Relaxed structures from a DFT study of these cases:
- a 2-atom Sb cluster on bare TiN(100)
- a single Sb adatom on bare TiN(100)
- a 3-atom Sb cluster on bare TiN(100)
- a 4-atom Sb cluster on bare TiN(100)
- a 5-atom Sb cluster on bare TiN(100)
- a 6-atom Sb cluster on bare TiN(100)

They can include metastable forms and reference structures, such as a clean host or a free molecule. Learned potentials proposed many of the starting structures, and made any amorphous part.

A slab (N52SbTi52), relaxed in r2SCAN+rVV10 with the first 52 atoms held:
105
Lattice="10.77 0 0 0 10.77 0 0 0 24.9" pbc="T T F"
N 0 0 2
Ti 2.071 0.414 2
N 4.142 0.828 2
Ti 6.214 1.243 2
N 8.285 1.657 2
Ti 10.356 2.071 2
N 1.657 2.485 2
Ti 3.728 2.9 2
N 5.799 3.314 2
Ti 7.87 3.728 2
N 9.942 4.142 2
Ti 1.243 4.556 2
N 3.314 4.971 2
Ti 5.385 5.385 2
N 7.456 5.799 2
Ti 9.527 6.214 2
N 0.828 6.628 2
Ti 2.9 7.042 2
N 4.971 7.456 2
Ti 7.042 7.87 2
N 9.113 8.285 2
Ti 0.414 8.699 2
N 2.485 9.113 2
Ti 4.556 9.527 2
N 6.628 9.942 2
Ti 8.699 10.356 2
Ti 0 0 4.112
N 2.071 0.414 4.112
Ti 4.142 0.828 4.112
N 6.214 1.243 4.112
Ti 8.285 1.657 4.112
N 10.356 2.071 4.112
Ti 1.657 2.485 4.112
N 3.728 2.9 4.112
Ti 5.799 3.314 4.112
N 7.87 3.728 4.112
Ti 9.942 4.142 4.112
N 1.243 4.556 4.112
Ti 3.314 4.971 4.112
N 5.385 5.385 4.112
Ti 7.456 5.799 4.112
N 9.527 6.214 4.112
Ti 0.828 6.628 4.112
N 2.9 7.042 4.112
Ti 4.971 7.456 4.112
N 7.042 7.87 4.112
Ti 9.113 8.285 4.112
N 0.414 8.699 4.112
Ti 2.485 9.113 4.112
N 4.556 9.527 4.112
Ti 6.628 9.942 4.112
N 8.699 10.356 4.112
Ti 2.062 0.42 6.236
N 4.141 0.828 6.237
Ti 6.216 1.243 6.22
Ti 10.356 2.071 6.22
Ti 3.726 2.899 6.22
N 5.801 3.315 6.237
Ti 7.88 3.722 6.235
Ti 1.237 4.547 6.235
N 3.313 4.97 6.239
Ti 5.386 5.386 6.223
N 7.457 5.798 6.239
Ti 9.528 6.211 6.22
N 0.829 6.626 6.237
Ti 2.901 7.041 6.222
N 4.971 7.456 6.237
Ti 7.041 7.871 6.222
N 9.112 8.286 6.237
Ti 0.414 8.701 6.22
N 2.484 9.114 6.239
Ti 4.556 9.526 6.222
N 6.629 9.942 6.239
Ti 8.705 10.365 6.235
N 0 0 6.263
N 8.285 1.657 6.263
N 1.657 2.485 6.263
N 9.942 4.142 6.263
Ti 4.154 0.822 8.234
Ti 5.788 3.32 8.234
Ti 3.313 4.98 8.236
Ti 7.447 5.798 8.236
Ti 0.835 6.639 8.234
Ti 4.971 7.456 8.235
Ti 9.107 8.273 8.234
Ti 2.494 9.113 8.236
Ti 6.628 9.933 8.236
Ti 8.222 1.648 8.299
N 10.356 2.071 8.269
Ti 1.719 2.494 8.299
Ti 9.933 4.205 8.299
Ti 0.009 10.707 8.299
N 2.087 0.404 8.362
N 6.213 1.24 8.4
N 3.729 2.902 8.4
N 7.855 3.738 8.362
N 1.253 4.572 8.362
N 5.385 5.389 8.389
N 9.524 6.214 8.4
N 2.904 7.042 8.389
N 7.038 7.87 8.389
N 0.417 8.698 8.4
N 4.557 9.523 8.389
N 8.689 10.34 8.362
Sb 10.355 2.071 10.406

A slab (N52SbTi52), relaxed in RPBE with the first 52 atoms held:
105
Lattice="10.77 0 0 0 10.77 0 0 0 24.9" pbc="T T F"
N 0 0 2
Ti 2.071 0.414 2
N 4.142 0.828 2
Ti 6.214 1.243 2
N 8.285 1.657 2
Ti 10.356 2.071 2
N 1.657 2.485 2
Ti 3.728 2.9 2
N 5.799 3.314 2
Ti 7.87 3.728 2
N 9.942 4.142 2
Ti 1.243 4.556 2
N 3.314 4.971 2
Ti 5.385 5.385 2
N 7.456 5.799 2
Ti 9.527 6.214 2
N 0.828 6.628 2
Ti 2.9 7.042 2
N 4.971 7.456 2
Ti 7.042 7.87 2
N 9.113 8.285 2
Ti 0.414 8.699 2
N 2.485 9.113 2
Ti 4.556 9.527 2
N 6.628 9.942 2
Ti 8.699 10.356 2
Ti 0 0 4.112
N 2.071 0.414 4.112
Ti 4.142 0.828 4.112
N 6.214 1.243 4.112
Ti 8.285 1.657 4.112
N 10.356 2.071 4.112
Ti 1.657 2.485 4.112
N 3.728 2.9 4.112
Ti 5.799 3.314 4.112
N 7.87 3.728 4.112
Ti 9.942 4.142 4.112
N 1.243 4.556 4.112
Ti 3.314 4.971 4.112
N 5.385 5.385 4.112
Ti 7.456 5.799 4.112
N 9.527 6.214 4.112
Ti 0.828 6.628 4.112
N 2.9 7.042 4.112
Ti 4.971 7.456 4.112
N 7.042 7.87 4.112
Ti 9.113 8.285 4.112
N 0.414 8.699 4.112
Ti 2.485 9.113 4.112
N 4.556 9.527 4.112
Ti 6.628 9.942 4.112
N 8.699 10.356 4.112
N -0.001 0.001 6.306
Ti 2.063 0.419 6.283
N 4.141 0.828 6.275
Ti 6.215 1.243 6.266
N 8.286 1.657 6.306
Ti 10.356 2.071 6.266
N 1.656 2.485 6.306
Ti 3.726 2.9 6.266
N 5.8 3.315 6.275
Ti 7.879 3.723 6.283
N 9.942 4.141 6.306
Ti 1.238 4.548 6.283
N 3.313 4.97 6.278
Ti 5.385 5.386 6.269
N 7.457 5.799 6.278
Ti 9.527 6.212 6.266
N 0.829 6.627 6.275
Ti 2.901 7.042 6.269
N 4.971 7.456 6.276
Ti 7.041 7.871 6.269
N 9.112 8.286 6.275
Ti 0.414 8.701 6.266
N 2.485 9.114 6.278
Ti 4.556 9.526 6.269
N 6.628 9.942 6.278
Ti 8.704 10.364 6.283
Ti 4.154 0.822 8.301
Ti 5.788 3.32 8.301
Ti 3.314 4.98 8.304
Ti 7.447 5.8 8.304
Ti 0.835 6.639 8.301
Ti 4.971 7.456 8.303
Ti 9.107 8.273 8.301
Ti 2.494 9.113 8.304
Ti 6.627 9.933 8.304
N 2.086 0.405 8.45
Ti 8.223 1.649 8.372
N 10.356 2.071 8.355
Ti 1.719 2.494 8.372
N 7.855 3.738 8.45
Ti 9.934 4.205 8.372
N 1.252 4.572 8.45
N 8.689 10.341 8.45
Ti 0.008 10.708 8.372
N 6.212 1.24 8.491
N 3.73 2.902 8.491
N 5.386 5.389 8.478
N 9.525 6.215 8.491
N 2.904 7.042 8.478
N 7.038 7.871 8.478
N 0.417 8.697 8.491
N 4.556 9.523 8.478
Sb 10.356 2.071 10.536

A slab (N52SbTi52), relaxed in PBEsol with the first 52 atoms held:
105
Lattice="10.77 0 0 0 10.77 0 0 0 24.9" pbc="T T F"
N 0 0 2
Ti 2.071 0.414 2
N 4.142 0.828 2
Ti 6.214 1.243 2
N 8.285 1.657 2
Ti 10.356 2.071 2
N 1.657 2.485 2
Ti 3.728 2.9 2
N 5.799 3.314 2
Ti 7.87 3.728 2
N 9.942 4.142 2
Ti 1.243 4.556 2
N 3.314 4.971 2
Ti 5.385 5.385 2
N 7.456 5.799 2
Ti 9.527 6.214 2
N 0.828 6.628 2
Ti 2.9 7.042 2
N 4.971 7.456 2
Ti 7.042 7.87 2
N 9.113 8.285 2
Ti 0.414 8.699 2
N 2.485 9.113 2
Ti 4.556 9.527 2
N 6.628 9.942 2
Ti 8.699 10.356 2
Ti 0 0 4.112
N 2.071 0.414 4.112
Ti 4.142 0.828 4.112
N 6.214 1.243 4.112
Ti 8.285 1.657 4.112
N 10.356 2.071 4.112
Ti 1.657 2.485 4.112
N 3.728 2.9 4.112
Ti 5.799 3.314 4.112
N 7.87 3.728 4.112
Ti 9.942 4.142 4.112
N 1.243 4.556 4.112
Ti 3.314 4.971 4.112
N 5.385 5.385 4.112
Ti 7.456 5.799 4.112
N 9.527 6.214 4.112
Ti 0.828 6.628 4.112
N 2.9 7.042 4.112
Ti 4.971 7.456 4.112
N 7.042 7.87 4.112
Ti 9.113 8.285 4.112
N 0.414 8.699 4.112
Ti 2.485 9.113 4.112
N 4.556 9.527 4.112
Ti 6.628 9.942 4.112
N 8.699 10.356 4.112
N 0 0 6.242
Ti 2.063 0.419 6.215
N 4.141 0.827 6.218
Ti 6.215 1.243 6.199
N 8.284 1.657 6.242
Ti 10.356 2.071 6.202
N 1.657 2.485 6.242
Ti 3.727 2.899 6.199
N 5.801 3.315 6.218
Ti 7.879 3.723 6.215
N 9.942 4.143 6.242
Ti 1.238 4.548 6.215
N 3.313 4.97 6.22
Ti 5.385 5.386 6.202
N 7.457 5.798 6.22
Ti 9.528 6.212 6.199
N 0.83 6.626 6.218
Ti 2.901 7.042 6.201
N 4.971 7.456 6.218
Ti 7.041 7.87 6.201
N 9.112 8.286 6.218
Ti 0.414 8.7 6.199
N 2.485 9.114 6.22
Ti 4.556 9.526 6.201
N 6.629 9.942 6.22
Ti 8.704 10.364 6.215
Ti 4.153 0.822 8.198
N 10.356 2.071 8.232
Ti 5.788 3.32 8.198
Ti 3.314 4.98 8.2
Ti 7.447 5.799 8.2
Ti 0.835 6.639 8.198
Ti 4.971 7.456 8.198
Ti 9.107 8.274 8.198
Ti 2.494 9.113 8.2
Ti 6.628 9.933 8.2
N 2.087 0.404 8.336
Ti 8.22 1.648 8.256
Ti 1.722 2.494 8.256
N 7.855 3.738 8.336
Ti 9.933 4.207 8.255
N 1.253 4.572 8.336
N 8.689 10.34 8.336
Ti 0.009 10.705 8.256
N 6.211 1.24 8.367
N 3.731 2.903 8.367
N 5.385 5.389 8.356
N 9.524 6.216 8.367
N 2.904 7.042 8.356
N 7.038 7.871 8.356
N 0.417 8.697 8.367
N 4.556 9.523 8.356
Sb 10.356 2.071 10.349

A slab (N52Sb2Ti52), relaxed in r2SCAN+rVV10 with the first 52 atoms held:
106
Lattice="10.77 0 0 0 10.77 0 0 0 24.9" pbc="T T F"
N 0 0 2
Ti 2.071 0.414 2
N 4.142 0.828 2
Ti 6.214 1.243 2
N 8.285 1.657 2
Ti 10.356 2.071 2
N 1.657 2.485 2
Ti 3.728 2.9 2
N 5.799 3.314 2
Ti 7.87 3.728 2
N 9.942 4.142 2
Ti 1.243 4.556 2
N 3.314 4.971 2
Ti 5.385 5.385 2
N 7.456 5.799 2
Ti 9.527 6.214 2
N 0.828 6.628 2
Ti 2.9 7.042 2
N 4.971 7.456 2
Ti 7.042 7.87 2
N 9.113 8.285 2
Ti 0.414 8.699 2
N 2.485 9.113 2
Ti 4.556 9.527 2
N 6.628 9.942 2
Ti 8.699 10.356 2
Ti 0 0 4.112
N 2.071 0.414 4.112
Ti 4.142 0.828 4.112
N 6.214 1.243 4.112
Ti 8.285 1.657 4.112
N 10.356 2.071 4.112
Ti 1.657 2.485 4.112
N 3.728 2.9 4.112
Ti 5.799 3.314 4.112
N 7.87 3.728 4.112
Ti 9.942 4.142 4.112
N 1.243 4.556 4.112
Ti 3.314 4.971 4.112
N 5.385 5.385 4.112
Ti 7.456 5.799 4.112
N 9.527 6.214 4.112
Ti 0.828 6.628 4.112
N 2.9 7.042 4.112
Ti 4.971 7.456 4.112
N 7.042 7.87 4.112
Ti 9.113 8.285 4.112
N 0.414 8.699 4.112
Ti 2.485 9.113 4.112
N 4.556 9.527 4.112
Ti 6.628 9.942 4.112
N 8.699 10.356 4.112
Ti 2.065 0.417 6.222
N 4.145 0.83 6.242
N 1.655 2.484 6.242
Ti 3.742 2.901 6.221
Ti 7.873 3.721 6.226
Ti 1.236 4.55 6.226
N 3.314 4.969 6.244
Ti 5.389 5.372 6.231
N 7.457 5.801 6.248
Ti 9.53 6.199 6.23
N 0.829 6.625 6.245
Ti 2.899 7.039 6.232
N 4.973 7.455 6.241
Ti 7.044 7.875 6.222
N 9.112 8.286 6.241
Ti 0.41 8.697 6.229
N 2.485 9.113 6.241
Ti 4.558 9.53 6.226
Ti 8.695 10.371 6.231
N 10.766 0.002 6.253
Ti 6.243 1.266 6.255
N 8.284 1.661 6.26
Ti 10.319 2.082 6.254
N 5.803 3.314 6.267
N 9.941 4.141 6.268
N 6.628 9.947 6.252
Ti 4.144 0.832 8.24
Ti 1.653 2.482 8.239
N 7.863 3.769 8.246
Ti 3.32 4.966 8.243
Ti 7.456 5.805 8.249
Ti 0.829 6.624 8.246
Ti 4.973 7.454 8.237
Ti 9.112 8.279 8.238
Ti 2.484 9.114 8.237
N 6.171 1.2 8.316
N 10.411 2.05 8.313
Ti 6.629 9.938 8.254
Ti 10.766 10.765 8.255
N 2.072 0.411 8.381
Ti 8.282 1.669 8.403
N 3.725 2.901 8.376
Ti 5.808 3.332 8.368
Ti 9.931 4.156 8.369
N 1.25 4.56 8.379
N 5.384 5.39 8.396
N 9.527 6.217 8.394
N 2.9 7.042 8.388
N 7.042 7.873 8.387
N 0.414 8.696 8.39
N 4.551 9.524 8.383
N 8.699 10.356 8.377
Sb 6.786 2.278 10.947
Sb 9.428 2.791 10.945

A slab (N52Sb2Ti52), relaxed in RPBE with the first 52 atoms held:
106
Lattice="10.77 0 0 0 10.77 0 0 0 24.9" pbc="T T F"
N 0 0 2
Ti 2.071 0.414 2
N 4.142 0.828 2
Ti 6.214 1.243 2
N 8.285 1.657 2
Ti 10.356 2.071 2
N 1.657 2.485 2
Ti 3.728 2.9 2
N 5.799 3.314 2
Ti 7.87 3.728 2
N 9.942 4.142 2
Ti 1.243 4.556 2
N 3.314 4.971 2
Ti 5.385 5.385 2
N 7.456 5.799 2
Ti 9.527 6.214 2
N 0.828 6.628 2
Ti 2.9 7.042 2
N 4.971 7.456 2
Ti 7.042 7.87 2
N 9.113 8.285 2
Ti 0.414 8.699 2
N 2.485 9.113 2
Ti 4.556 9.527 2
N 6.628 9.942 2
Ti 8.699 10.356 2
Ti 0 0 4.112
N 2.071 0.414 4.112
Ti 4.142 0.828 4.112
N 6.214 1.243 4.112
Ti 8.285 1.657 4.112
N 10.356 2.071 4.112
Ti 1.657 2.485 4.112
N 3.728 2.9 4.112
Ti 5.799 3.314 4.112
N 7.87 3.728 4.112
Ti 9.942 4.142 4.112
N 1.243 4.556 4.112
Ti 3.314 4.971 4.112
N 5.385 5.385 4.112
Ti 7.456 5.799 4.112
N 9.527 6.214 4.112
Ti 0.828 6.628 4.112
N 2.9 7.042 4.112
Ti 4.971 7.456 4.112
N 7.042 7.87 4.112
Ti 9.113 8.285 4.112
N 0.414 8.699 4.112
Ti 2.485 9.113 4.112
N 4.556 9.527 4.112
Ti 6.628 9.942 4.112
N 8.699 10.356 4.112
N 10.766 0.002 6.29
Ti 2.066 0.416 6.267
N 4.146 0.83 6.279
Ti 6.237 1.264 6.302
N 8.284 1.661 6.305
Ti 10.325 2.082 6.301
N 1.654 2.484 6.279
Ti 3.74 2.901 6.267
N 5.803 3.314 6.307
Ti 7.873 3.72 6.274
N 9.94 4.141 6.307
Ti 1.237 4.552 6.272
N 3.314 4.968 6.282
Ti 5.389 5.372 6.277
N 7.457 5.8 6.287
Ti 9.53 6.199 6.276
N 0.829 6.625 6.284
Ti 2.899 7.038 6.277
N 4.972 7.454 6.278
Ti 7.044 7.873 6.268
N 9.112 8.286 6.278
Ti 0.411 8.696 6.274
N 2.485 9.113 6.279
Ti 4.558 9.529 6.271
N 6.628 9.947 6.288
Ti 8.694 10.373 6.281
Ti 4.141 0.83 8.304
Ti 1.656 2.482 8.303
N 7.864 3.762 8.333
Ti 3.319 4.967 8.31
Ti 7.456 5.806 8.317
Ti 0.83 6.624 8.314
Ti 4.973 7.454 8.304
Ti 9.113 8.278 8.303
Ti 2.484 9.113 8.304
Ti 6.63 9.937 8.317
Ti 10.766 10.763 8.318
N 6.182 1.205 8.415
N 10.4 2.049 8.413
Ti 5.803 3.329 8.435
Ti 9.936 4.155 8.435
N 2.071 0.411 8.47
Ti 8.28 1.68 8.483
N 3.725 2.899 8.466
N 1.251 4.559 8.469
N 5.384 5.392 8.481
N 9.527 6.22 8.48
N 2.9 7.042 8.477
N 7.042 7.873 8.476
N 0.415 8.696 8.479
N 4.552 9.524 8.471
N 8.699 10.357 8.471
Sb 6.765 2.406 11.157
Sb 9.411 2.921 11.152

A slab (N52Sb2Ti52), relaxed in PBEsol with the first 52 atoms held:
106
Lattice="10.77 0 0 0 10.77 0 0 0 24.9" pbc="T T F"
N 0 0 2
Ti 2.071 0.414 2
N 4.142 0.828 2
Ti 6.214 1.243 2
N 8.285 1.657 2
Ti 10.356 2.071 2
N 1.657 2.485 2
Ti 3.728 2.9 2
N 5.799 3.314 2
Ti 7.87 3.728 2
N 9.942 4.142 2
Ti 1.243 4.556 2
N 3.314 4.971 2
Ti 5.385 5.385 2
N 7.456 5.799 2
Ti 9.527 6.214 2
N 0.828 6.628 2
Ti 2.9 7.042 2
N 4.971 7.456 2
Ti 7.042 7.87 2
N 9.113 8.285 2
Ti 0.414 8.699 2
N 2.485 9.113 2
Ti 4.556 9.527 2
N 6.628 9.942 2
Ti 8.699 10.356 2
Ti 0 0 4.112
N 2.071 0.414 4.112
Ti 4.142 0.828 4.112
N 6.214 1.243 4.112
Ti 8.285 1.657 4.112
N 10.356 2.071 4.112
Ti 1.657 2.485 4.112
N 3.728 2.9 4.112
Ti 5.799 3.314 4.112
N 7.87 3.728 4.112
Ti 9.942 4.142 4.112
N 1.243 4.556 4.112
Ti 3.314 4.971 4.112
N 5.385 5.385 4.112
Ti 7.456 5.799 4.112
N 9.527 6.214 4.112
Ti 0.828 6.628 4.112
N 2.9 7.042 4.112
Ti 4.971 7.456 4.112
N 7.042 7.87 4.112
Ti 9.113 8.285 4.112
N 0.414 8.699 4.112
Ti 2.485 9.113 4.112
N 4.556 9.527 4.112
Ti 6.628 9.942 4.112
N 8.699 10.356 4.112
N 10.767 0.002 6.235
Ti 2.066 0.416 6.2
N 4.145 0.831 6.222
Ti 6.243 1.263 6.234
N 8.284 1.661 6.229
Ti 10.321 2.077 6.234
N 1.654 2.484 6.222
Ti 3.74 2.902 6.201
N 5.803 3.315 6.247
Ti 7.873 3.722 6.208
N 9.94 4.142 6.247
Ti 1.237 4.552 6.206
N 3.314 4.969 6.223
Ti 5.387 5.374 6.207
N 7.457 5.8 6.228
Ti 9.531 6.203 6.206
N 0.828 6.626 6.224
Ti 2.899 7.04 6.209
N 4.972 7.455 6.22
Ti 7.043 7.876 6.201
N 9.113 8.285 6.22
Ti 0.412 8.699 6.207
N 2.485 9.114 6.221
Ti 4.557 9.53 6.205
N 6.627 9.946 6.233
Ti 8.695 10.368 6.207
Ti 4.143 0.832 8.204
Ti 1.654 2.484 8.203
N 7.863 3.771 8.239
Ti 3.317 4.967 8.204
Ti 7.456 5.807 8.209
Ti 0.83 6.626 8.206
Ti 4.972 7.455 8.199
Ti 9.113 8.281 8.199
Ti 2.485 9.114 8.2
Ti 6.627 9.937 8.222
Ti 10.769 10.765 8.223
N 2.073 0.412 8.349
N 6.171 1.205 8.293
Ti 8.287 1.649 8.322
N 10.409 2.053 8.292
N 3.723 2.902 8.345
Ti 5.81 3.331 8.302
Ti 9.93 4.155 8.301
N 1.251 4.562 8.348
N 8.7 10.349 8.336
N 5.383 5.393 8.356
N 9.528 6.22 8.355
N 2.9 7.043 8.355
N 7.041 7.872 8.355
N 0.415 8.696 8.358
N 4.55 9.524 8.351
Sb 9.469 2.616 10.845
Sb 6.826 2.106 10.851

A slab (N52Sb3Ti52), relaxed in r2SCAN+rVV10 with the first 52 atoms held:
107
Lattice="10.77 0 0 0 10.77 0 0 0 24.9" pbc="T T F"
N 0 0 2
Ti 2.071 0.414 2
N 4.142 0.828 2
Ti 6.214 1.243 2
N 8.285 1.657 2
Ti 10.356 2.071 2
N 1.657 2.485 2
Ti 3.728 2.9 2
N 5.799 3.314 2
Ti 7.87 3.728 2
N 9.942 4.142 2
Ti 1.243 4.556 2
N 3.314 4.971 2
Ti 5.385 5.385 2
N 7.456 5.799 2
Ti 9.527 6.214 2
N 0.828 6.628 2
Ti 2.9 7.042 2
N 4.971 7.456 2
Ti 7.042 7.87 2
N 9.113 8.285 2
Ti 0.414 8.699 2
N 2.485 9.113 2
Ti 4.556 9.527 2
N 6.628 9.942 2
Ti 8.699 10.356 2
Ti 0 0 4.112
N 2.071 0.414 4.112
Ti 4.142 0.828 4.112
N 6.214 1.243 4.112
Ti 8.285 1.657 4.112
N 10.356 2.071 4.112
Ti 1.657 2.485 4.112
N 3.728 2.9 4.112
Ti 5.799 3.314 4.112
N 7.87 3.728 4.112
Ti 9.942 4.142 4.112
N 1.243 4.556 4.112
Ti 3.314 4.971 4.112
N 5.385 5.385 4.112
Ti 7.456 5.799 4.112
N 9.527 6.214 4.112
Ti 0.828 6.628 4.112
N 2.9 7.042 4.112
Ti 4.971 7.456 4.112
N 7.042 7.87 4.112
Ti 9.113 8.285 4.112
N 0.414 8.699 4.112
Ti 2.485 9.113 4.112
N 4.556 9.527 4.112
Ti 6.628 9.942 4.112
N 8.699 10.356 4.112
N 0 -0.001 6.244
Ti 2.089 0.396 6.232
Ti 6.201 1.221 6.231
N 8.284 1.655 6.244
Ti 10.362 2.069 6.225
N 1.662 2.482 6.246
Ti 3.733 2.886 6.228
N 5.799 3.313 6.242
Ti 7.869 3.728 6.229
N 9.942 4.144 6.24
Ti 1.245 4.561 6.227
N 3.314 4.971 6.245
Ti 5.38 5.4 6.221
N 7.454 5.802 6.243
Ti 9.524 6.217 6.229
N 0.83 6.63 6.246
Ti 2.912 7.061 6.227
Ti 7.016 7.879 6.229
N 9.11 8.285 6.245
Ti 0.429 8.704 6.222
Ti 4.549 9.517 6.244
Ti 8.687 10.352 6.231
N 4.145 0.822 6.279
N 4.969 7.456 6.26
N 2.485 9.113 6.26
N 6.621 9.941 6.279
Ti 0 0.001 8.24
Ti 8.285 1.654 8.237
Ti 1.671 2.484 8.241
Ti 5.796 3.312 8.235
Ti 9.945 4.142 8.237
Ti 3.314 4.974 8.241
Ti 7.457 5.798 8.241
Ti 0.825 6.633 8.242
Ti 9.105 8.293 8.24
N 2.053 0.435 8.336
N 6.245 1.29 8.289
N 7.067 7.863 8.337
N 4.541 9.505 8.253
Ti 4.151 0.797 8.379
N 10.358 2.072 8.385
N 3.729 2.896 8.392
N 7.874 3.729 8.386
N 1.242 4.556 8.387
N 5.387 5.375 8.377
N 9.526 6.212 8.387
N 2.887 7.022 8.355
Ti 4.969 7.443 8.38
N 0.403 8.697 8.378
Ti 2.475 9.108 8.382
Ti 6.597 9.934 8.381
N 8.695 10.356 8.392
Sb 5.441 0.049 11.052
Sb 5.197 7.985 11.236
Sb 2.891 9.548 11.231

A slab (N52Sb3Ti52, net moment 1.1 μB), relaxed in r2SCAN+rVV10 with the first 52 atoms held:
107
Lattice="10.77 0 0 0 10.77 0 0 0 24.9" pbc="T T F"
N 0 0 2
Ti 2.071 0.414 2
N 4.142 0.828 2
Ti 6.214 1.243 2
N 8.285 1.657 2
Ti 10.356 2.071 2
N 1.657 2.485 2
Ti 3.728 2.9 2
N 5.799 3.314 2
Ti 7.87 3.728 2
N 9.942 4.142 2
Ti 1.243 4.556 2
N 3.314 4.971 2
Ti 5.385 5.385 2
N 7.456 5.799 2
Ti 9.527 6.214 2
N 0.828 6.628 2
Ti 2.9 7.042 2
N 4.971 7.456 2
Ti 7.042 7.87 2
N 9.113 8.285 2
Ti 0.414 8.699 2
N 2.485 9.113 2
Ti 4.556 9.527 2
N 6.628 9.942 2
Ti 8.699 10.356 2
Ti 0 0 4.112
N 2.071 0.414 4.112
Ti 4.142 0.828 4.112
N 6.214 1.243 4.112
Ti 8.285 1.657 4.112
N 10.356 2.071 4.112
Ti 1.657 2.485 4.112
N 3.728 2.9 4.112
Ti 5.799 3.314 4.112
N 7.87 3.728 4.112
Ti 9.942 4.142 4.112
N 1.243 4.556 4.112
Ti 3.314 4.971 4.112
N 5.385 5.385 4.112
Ti 7.456 5.799 4.112
N 9.527 6.214 4.112
Ti 0.828 6.628 4.112
N 2.9 7.042 4.112
Ti 4.971 7.456 4.112
N 7.042 7.87 4.112
Ti 9.113 8.285 4.112
N 0.414 8.699 4.112
Ti 2.485 9.113 4.112
N 4.556 9.527 4.112
Ti 6.628 9.942 4.112
N 8.699 10.356 4.112
Ti 2.051 0.425 6.229
N 4.141 0.829 6.246
Ti 6.226 1.245 6.227
Ti 10.354 2.069 6.231
Ti 3.718 2.898 6.227
N 5.801 3.313 6.246
Ti 7.889 3.716 6.229
Ti 1.231 4.538 6.239
N 3.311 4.967 6.246
Ti 5.387 5.384 6.232
N 7.459 5.799 6.247
Ti 9.531 6.206 6.229
N 0.828 6.625 6.245
Ti 2.896 7.035 6.228
N 4.971 7.456 6.242
Ti 7.045 7.878 6.228
N 9.114 8.288 6.246
Ti 0.41 8.708 6.23
N 2.482 9.113 6.247
Ti 4.554 9.528 6.232
N 6.631 9.945 6.246
Ti 8.71 10.374 6.237
N 8.284 1.659 6.255
N 1.657 2.483 6.254
N 9.941 4.143 6.255
N 0.001 10.768 6.256
Ti 4.141 0.832 8.242
N 10.356 2.071 8.217
Ti 5.801 3.311 8.243
Ti 3.312 4.964 8.246
Ti 7.462 5.803 8.243
Ti 0.825 6.621 8.245
Ti 4.971 7.456 8.24
Ti 9.116 8.291 8.245
Ti 2.48 9.109 8.244
Ti 6.629 9.948 8.246
N 2.097 0.397 8.315
Ti 1.655 2.49 8.339
N 7.846 3.748 8.314
Ti 9.947 4.143 8.341
N 6.207 1.242 8.375
Ti 8.284 1.651 8.352
N 3.734 2.9 8.375
N 1.245 4.56 8.392
N 5.384 5.387 8.39
N 9.525 6.221 8.376
N 2.901 7.04 8.387
N 7.04 7.872 8.387
N 0.417 8.691 8.377
N 4.557 9.525 8.389
N 8.696 10.352 8.392
Ti 10.764 10.766 8.354
Sb 0.796 1.232 10.965
Sb 9.107 2.871 10.967
Sb 10.194 1.834 13.298

A slab (N52Sb3Ti52), relaxed in RPBE with the first 52 atoms held:
107
Lattice="10.77 0 0 0 10.77 0 0 0 24.9" pbc="T T F"
N 0 0 2
Ti 2.071 0.414 2
N 4.142 0.828 2
Ti 6.214 1.243 2
N 8.285 1.657 2
Ti 10.356 2.071 2
N 1.657 2.485 2
Ti 3.728 2.9 2
N 5.799 3.314 2
Ti 7.87 3.728 2
N 9.942 4.142 2
Ti 1.243 4.556 2
N 3.314 4.971 2
Ti 5.385 5.385 2
N 7.456 5.799 2
Ti 9.527 6.214 2
N 0.828 6.628 2
Ti 2.9 7.042 2
N 4.971 7.456 2
Ti 7.042 7.87 2
N 9.113 8.285 2
Ti 0.414 8.699 2
N 2.485 9.113 2
Ti 4.556 9.527 2
N 6.628 9.942 2
Ti 8.699 10.356 2
Ti 0 0 4.112
N 2.071 0.414 4.112
Ti 4.142 0.828 4.112
N 6.214 1.243 4.112
Ti 8.285 1.657 4.112
N 10.356 2.071 4.112
Ti 1.657 2.485 4.112
N 3.728 2.9 4.112
Ti 5.799 3.314 4.112
N 7.87 3.728 4.112
Ti 9.942 4.142 4.112
N 1.243 4.556 4.112
Ti 3.314 4.971 4.112
N 5.385 5.385 4.112
Ti 7.456 5.799 4.112
N 9.527 6.214 4.112
Ti 0.828 6.628 4.112
N 2.9 7.042 4.112
Ti 4.971 7.456 4.112
N 7.042 7.87 4.112
Ti 9.113 8.285 4.112
N 0.414 8.699 4.112
Ti 2.485 9.113 4.112
N 4.556 9.527 4.112
Ti 6.628 9.942 4.112
N 8.699 10.356 4.112
N 0.001 -0.001 6.28
Ti 2.087 0.397 6.279
N 4.145 0.822 6.322
Ti 6.203 1.222 6.276
N 8.284 1.655 6.281
Ti 10.361 2.069 6.27
N 1.661 2.482 6.283
Ti 3.732 2.887 6.274
N 5.799 3.312 6.279
Ti 7.869 3.729 6.274
N 9.942 4.143 6.278
Ti 1.245 4.56 6.272
N 3.314 4.971 6.282
Ti 5.38 5.4 6.268
N 7.454 5.801 6.28
Ti 9.524 6.217 6.274
N 0.83 6.63 6.284
Ti 2.911 7.06 6.276
N 4.969 7.457 6.304
Ti 7.018 7.878 6.276
N 9.11 8.285 6.282
Ti 0.429 8.703 6.269
N 2.486 9.113 6.305
Ti 4.55 9.518 6.294
N 6.622 9.94 6.321
Ti 8.688 10.351 6.276
Ti -0.001 0 8.306
Ti 8.287 1.654 8.303
Ti 1.669 2.485 8.306
Ti 5.796 3.313 8.3
Ti 9.945 4.142 8.304
Ti 3.314 4.972 8.307
Ti 7.457 5.796 8.306
Ti 0.824 6.632 8.308
Ti 9.105 8.292 8.305
N 2.054 0.434 8.424
N 6.239 1.282 8.382
N 2.887 7.022 8.442
N 7.065 7.863 8.426
N 4.545 9.509 8.352
Ti 4.152 0.801 8.453
N 10.358 2.072 8.472
N 3.729 2.897 8.481
N 7.873 3.728 8.473
N 1.242 4.556 8.474
N 5.387 5.375 8.464
N 9.526 6.212 8.474
Ti 4.971 7.444 8.458
N 0.404 8.697 8.466
Ti 2.476 9.11 8.46
Ti 6.602 9.938 8.455
N 8.697 10.357 8.481
Sb 5.452 0.028 11.243
Sb 5.181 7.939 11.405
Sb 2.859 9.544 11.394
